Relaxed structures from a DFT study of these cases:
- H2 adsorbed on Cu2O(100) with 5.6 bridging OH per nm² (a model of copper's native oxide), carrying the product of Ru(tmm)(CO)3 → Ru(tmm)(CO)2* + CO
- the reaction Ru(tmm)(CO)2* + H2 → Ru(tmm)(CO)2(H2) (which leaves the surface) on Cu2O(100) with 5.6 bridging OH per nm² (a model of copper's native oxide), carrying the product of Ru(tmm)(CO)3 → Ru(tmm)(CO)2* + CO
- the reaction Ru(tmm)(CO)2* + H2 → RuH(CO)2(tmm·H)* on Cu2O(100) with 5.6 bridging OH per nm² (a model of copper's native oxide), carrying the product of Ru(tmm)(CO)3 → Ru(tmm)(CO)2* + CO
- the reaction Ru(tmm)(CO)2* + H2 → Ru(tmm)(CO)(H2)* + CO on Cu2O(100) with 5.6 bridging OH per nm² (a model of copper's native oxide), carrying the product of Ru(tmm)(CO)3 → Ru(tmm)(CO)2* + CO

They can include metastable forms and reference structures, such as a clean host or a free molecule. Learned potentials proposed many of the starting structures, and made any amorphous part.

A slab (C6Cu64H22O42Ru), relaxed in r2SCAN+rVV10 with the first 56 atoms held:
135
Lattice="11.9648 0 0 0 11.9648 0 0 0 30" pbc="T T F"
H 2.984 0.804 6.008
H 8.967 0.816 6.012
H 5.975 3.802 6.002
H 11.955 3.81 6.005
H 2.991 6.791 6.003
H 8.97 6.787 6
H -0.001 9.783 6.015
H 5.982 9.79 6.003
O 5.976 2.989 6.521
O 11.957 2.994 6.521
O 2.989 5.976 6.522
O 8.971 5.975 6.521
O 5.98 8.975 6.521
O 11.962 8.967 6.53
O 2.984 11.954 6.526
O 8.966 11.963 6.525
Cu 1.565 0.014 7.71
Cu 4.402 0.014 7.711
Cu 7.549 0.019 7.712
Cu 10.384 0.017 7.71
Cu 1.411 3.013 7.706
Cu 4.558 3.011 7.706
Cu 7.394 3.013 7.707
Cu 10.54 3.014 7.707
Cu 1.57 6.001 7.706
Cu 4.406 5.999 7.708
Cu 7.552 5.999 7.706
Cu 10.388 6.001 7.708
Cu 1.416 8.988 7.714
Cu 4.563 8.997 7.706
Cu 7.397 8.995 7.708
Cu 10.542 8.988 7.713
O 5.975 0.001 8.656
O 2.984 2.988 8.651
O 8.967 2.99 8.653
O 5.98 5.982 8.652
O 11.962 5.983 8.652
O 2.992 8.972 8.655
O 8.968 8.971 8.656
O 11.957 11.963 8.655
Cu 2.983 1.487 9.714
Cu 5.978 1.505 9.71
Cu 8.969 1.488 9.714
Cu 11.958 1.503 9.708
Cu 2.985 4.491 9.708
Cu 5.98 4.481 9.716
Cu 8.97 4.493 9.71
Cu 11.96 4.482 9.714
Cu 2.989 7.469 9.715
Cu 5.978 7.486 9.708
Cu 8.969 7.469 9.718
Cu 11.961 7.485 9.71
Cu 2.986 10.476 9.71
Cu 5.977 10.464 9.718
Cu 8.969 10.476 9.71
Cu 11.958 10.46 9.715
O 0.009 2.99 10.79
O 5.961 2.99 10.792
O 2.996 5.978 10.79
O 8.955 5.979 10.791
O 6.006 8.971 10.793
O 11.947 8.971 10.789
O 3.003 11.961 10.791
O 8.953 11.96 10.785
Cu 10.452 0.035 11.843
Cu 1.493 8.975 11.833
Cu 1.506 0.043 11.853
Cu 4.491 0.001 11.872
Cu 1.493 2.987 11.88
Cu 4.482 2.984 11.884
Cu 7.455 2.99 11.861
Cu 10.475 2.996 11.856
Cu 1.501 5.942 11.857
Cu 10.449 5.939 11.857
Cu 4.487 5.976 11.868
Cu 7.475 5.978 11.878
Cu 7.487 8.946 11.889
Cu 4.502 8.973 11.851
Cu 10.477 8.951 11.894
Cu 7.476 11.957 11.875
O 5.986 0.003 12.944
O 11.958 0.095 12.893
O 8.966 2.998 12.906
O 11.957 5.906 12.907
O 5.981 5.979 12.943
O 2.99 8.981 12.899
O 2.988 2.979 12.955
O 8.984 8.919 12.962
Cu 3.005 7.407 13.848
Cu 0.023 7.517 13.779
Cu 0.053 10.451 13.765
Cu 2.97 1.406 13.902
Cu 9.024 1.439 13.868
Cu 5.986 1.574 13.892
Cu 11.949 1.627 13.906
Cu 5.981 4.407 13.891
Cu 11.943 4.379 13.922
Cu 8.98 4.541 13.897
Cu 2.986 4.56 13.887
Cu 9.046 7.36 13.931
Cu 5.916 7.55 13.888
Cu 5.916 10.394 13.883
Cu 9.039 10.521 13.856
Cu 2.999 10.553 13.856
O 0.244 8.991 14.922
O 2.927 6.001 15.043
O 5.793 8.974 15.046
O 8.998 11.963 15.007
O 5.936 2.99 15.076
O 11.868 2.996 15.142
O 8.941 5.937 15.097
O 2.914 11.942 15.079
H 1.174 8.957 15.196
H 6.732 2.994 15.621
H 3.707 6.007 15.612
H 3.71 11.945 15.626
H 9.781 11.912 15.573
H 0.682 3.005 15.712
H 9.688 5.881 15.707
H 6.544 8.99 15.657
H 0.394 11.827 16.405
C 9.344 9.247 16.65
O 8.187 9.237 16.724
Ru 11.196 9.224 16.921
H 1.969 10.071 17.123
C 11.643 11.454 17.134
C 11.183 7.379 17.243
H 10.801 0.135 17.359
O 11.132 6.245 17.455
C 1.231 9.728 17.843
C 0.151 10.596 18.171
H 1.571 9.008 18.577
C 11.069 9.968 18.943
H 10.175 10.541 19.158
H 11.35 9.246 19.7
